Relaxed structures from a DFT study of a regular In-O bond near the interface of amorphous Al2O3 on amorphous In3GaZn2O8

They can include metastable forms and reference structures, such as a clean host or a free molecule. Learned potentials proposed many of the starting structures, and made any amorphous part.

A reaction's end (Al52Ga10H2In30O158Zn20), relaxed in HSE06:
272
Lattice="11 0 0 0 11 0 0 0 26.1985" pbc="T T T"
O 7.534 9.464 0.243
O 0.322 10.057 0.2
In 8.236 3.519 0.397
O 5.528 7.181 0.605
In 2.575 3.758 0.65
Zn 6.928 0.231 0.789
Zn 3.587 0.349 0.759
O 9.247 5.162 1.013
Ga 5.738 5.298 1.04
O 5.984 3.191 1.139
In 3.462 7.463 1.088
O 1.311 7.709 1.131
In 9.381 9.089 1.075
O 3.867 5.223 1.409
In 0.105 6.004 1.419
Zn 0.058 2.42 1.618
O 9.186 2.26 1.706
O 3.267 9.677 1.726
O 3.299 2.048 1.899
Zn 1.331 9.709 1.944
O 1.05 3.984 2.274
O 5.869 0.13 2.419
O 9.479 7.482 2.392
O 0.874 0.793 2.572
O 8.87 10.503 2.566
O 6.543 5.669 2.736
Zn 8.482 5.724 2.715
In 5.35 2.126 2.78
O 3.942 7.266 3.135
Zn 4.128 5.179 3.412
Ga 10.334 0.082 3.506
Ga 2.357 1.548 3.461
Zn 8.888 2.721 3.536
In 4.288 9.468 3.539
O 0.594 6.509 3.606
O 0.256 9.436 3.626
O 7.166 1.976 3.935
O 9.461 4.503 4.019
Ga 10.217 7.731 4.104
In 7.275 10.712 4.135
O 3.594 0.397 4.245
O 4.737 3.519 4.186
O 6.149 8.948 4.189
In 0.668 4.455 4.327
Zn 2.344 7.113 4.286
In 6.437 6.912 4.548
O 10.04 1.483 4.604
O 2.684 5.281 4.84
O 1.789 2.595 4.865
O 8.542 7.15 4.971
O 2.97 8.743 5.166
Zn 1.189 9.465 5.385
In 6.338 2.896 5.615
O 8.844 10.177 5.557
O 6.874 5.003 5.657
O 10.832 8.098 5.889
Zn 4.373 0.524 6.012
O 6.412 0.517 5.995
In 8.973 5.001 6.049
In 3.167 3.878 6.201
O 5.199 6.957 6.244
O 0.112 4.886 6.303
In 9.133 1.05 6.466
Zn 1.18 1.595 6.479
O 4.554 2.385 6.61
O 8.134 2.969 6.758
In 8.869 8.422 6.795
O 1.205 10.676 6.834
Zn 0.368 6.6 7.129
In 3.938 8.313 7.052
Zn 5.885 5.481 7.285
O 10.61 2.006 7.454
O 9.316 6.448 7.619
O 4.356 10.325 7.567
O 2.146 2.82 7.722
O 1.849 7.849 7.74
O 4.223 4.684 8.05
O 7.205 8.778 7.976
In 6.46 10.784 8.012
Ga 0.96 9.511 8.203
O 8.382 0.583 8.406
In 4.015 2.518 8.7
O 10.188 9.256 8.779
O 5.983 1.732 8.944
In 7.818 2.771 8.861
O 6.87 4.827 8.908
In 0.379 2.966 9.048
O 4.424 8.075 9.153
Zn 8.69 5.612 9.252
O 9.484 3.847 9.722
Zn 2.349 7.49 9.653
O 1.842 9.634 9.823
In 3.977 10.079 9.842
In 6.571 8.158 9.864
O 3.31 1.023 9.952
In 4.928 5.168 10.011
O 0.47 6.803 10.042
In 9.33 0.068 10.174
Ga 10.181 8.059 10.246
O 6.085 10.185 10.199
O 10.922 1.306 10.342
O 1.8 3.695 10.353
O 8.522 7.221 10.413
Zn 1.581 0.443 10.673
O 4.609 3.249 10.727
O 3.299 6.284 10.849
Zn 5.999 1.604 10.934
O 8.03 1.684 10.898
O 6.033 6.525 11.131
In 1.371 5.354 11.509
O 9.951 9.452 11.547
Ga 2.994 2.861 11.616
In 9.27 3.024 11.875
O 3.656 9.479 12.017
Zn 7.846 6.42 12.155
O 2.126 1.382 12.312
In 4.415 7.42 12.258
O 10.817 4.197 12.51
O 7.937 4.547 12.627
H 1.302 6.734 12.574
O 5.335 1.202 12.686
O 2.825 4.215 12.841
O 6.136 8.52 12.755
Zn 5.434 10.308 12.809
O 10.053 1.5 13.322
Ga 9.901 8.926 13.348
Ga 0.878 1.438 13.618
O 8.649 7.576 13.557
H 1.308 5.963 13.692
In 2.41 9.334 13.674
O 3.41 7.466 14.04
O 0.545 8.34 14.007
Ga 5.878 2.003 14.219
O 5.639 3.854 14.242
Al 10.935 4.183 14.237
Al 7.468 4.197 14.288
Zn 3.824 4.485 14.364
O 7.679 2.408 14.477
O 1.349 10.921 14.535
O 0.934 5.62 14.563
In 7.055 8.518 14.606
O 6.307 10.473 14.687
O 0.943 2.862 14.775
O 9.38 9.959 14.83
O 9.423 4.484 15.096
In 9.132 1.103 15.207
Al 0.655 7.195 15.342
O 7.23 5.658 15.393
O 3.033 9.353 15.731
O 5.232 1.568 15.95
O 3.998 5.75 15.933
Al 3.644 7.628 15.894
Al 8.896 5.931 16.016
O 5.576 7.655 15.963
O 10.068 7.275 16.066
Al 6.135 0.061 16.314
O 2.98 3.511 16.321
Al 1.798 10.512 16.252
Al 5.721 5.833 16.43
Al 9.645 9.036 16.363
O 1.94 6.957 16.458
Al 1.211 2.638 16.552
O 7.959 8.564 16.629
O 10.362 2.066 16.698
Al 2.354 5.179 16.727
O 7.821 0.407 16.797
O 2.025 1.119 16.883
O 0.251 9.709 16.926
Al 4.509 2.852 16.976
O 0.622 4.319 17.076
O 5.693 4.171 17.258
Al 9.744 3.57 17.418
O 5.449 9.86 17.405
Al 6.449 8.274 17.514
O 8.849 5.143 17.592
O 8.007 2.88 17.852
O 3.9 7.755 17.919
O 6.593 6.406 17.975
Al 7.222 4.441 18.147
O 2.555 10.248 18.222
Al 7.888 1.225 18.358
Al 4.057 9.419 18.375
O 4.172 2.012 18.466
O 2.535 5.285 18.483
Al 2.509 1.121 18.721
Al 0.804 9.624 18.671
O 1.397 2.57 18.792
Al 2.675 6.968 18.927
Al 1.072 4.377 19.091
O 6.439 0.616 19.175
O 10.173 3.495 19.203
O 1.294 8.011 19.17
O 6.761 8.552 19.261
O 10.114 9.106 19.261
O 9.303 0.889 19.368
O 0.004 5.766 19.448
Al 10.858 1.856 19.544
O 0.757 0.212 19.56
Al 7.169 6.825 19.701
O 7.452 4.761 19.892
Al 9.394 5.059 19.945
Al 10.627 7.45 19.906
Al 5.039 1.561 19.982
O 8.884 6.828 20.024
O 4.488 9.398 20.156
Al 6.336 10.015 20.302
Al 9.447 10.363 20.265
O 3.307 0.899 20.415
O 3.383 6.809 20.546
O 1.794 4.323 20.905
O 5.887 6.418 20.882
O 5.868 2.862 20.973
O 7.936 10.226 21.065
O 0.416 1.912 21.275
Al 6.091 4.664 21.331
Al 4.779 7.795 21.291
O 5.532 0.399 21.393
Al 0.922 0.2 21.466
Al 3.752 10.504 21.492
O 9.793 4.659 21.627
Al 2.898 5.519 21.633
O 0.103 7.448 21.621
O 2.04 9.836 21.553
O 10.377 10.418 21.737
O 6.12 8.822 21.964
Al 1.331 3.112 22.095
O 4.314 4.598 22.212
Al 6.472 1.71 22.306
Al 1.656 8.165 22.384
Al 0.062 5.771 22.514
O 3.58 8.282 22.583
O 8.131 2.314 22.691
Al 7.51 9.598 22.654
O 7.137 4.869 22.837
O 1.836 6.316 22.794
O 2.719 2.434 23.018
Al 8.783 4.125 22.981
O 0.586 4.059 23.332
O 3.937 10.932 23.294
O 0.978 0.426 23.43
Al 10.403 10.003 23.43
Al 4.104 3.416 23.517
O 8.928 8.913 23.465
O 6.988 0.101 23.558
O 5.546 2.4 23.688
O 9.76 5.898 23.754
Al 2.607 0.874 23.879
O 0.697 8.812 23.855
O 4.955 6.446 24.092
Al 6.501 5.774 24.239
Al 4.094 7.915 24.209
Al 8.516 1.526 24.255
Al 5.373 10.814 24.334
Al 9.195 7.392 24.407
O 9.792 0.327 24.558
O 9.306 3.367 24.6
O 7.501 7.129 24.831
O 5.338 9.111 24.805
Al 0.041 3.83 24.968
O 3.981 3.394 25.299
O 2.771 8.052 25.343
Al 0.492 0.594 25.353
O 2.309 0.617 25.55
O 7.43 1.793 25.644
Al 5.654 2.583 25.59
O 6.569 4.632 25.589
Al 0.97 8.405 25.616
O 5.158 0.764 25.82
O 10.212 7.78 25.784
Al 6.497 8.222 25.811
O 0.408 2.31 25.852
O 1.001 4.92 25.971
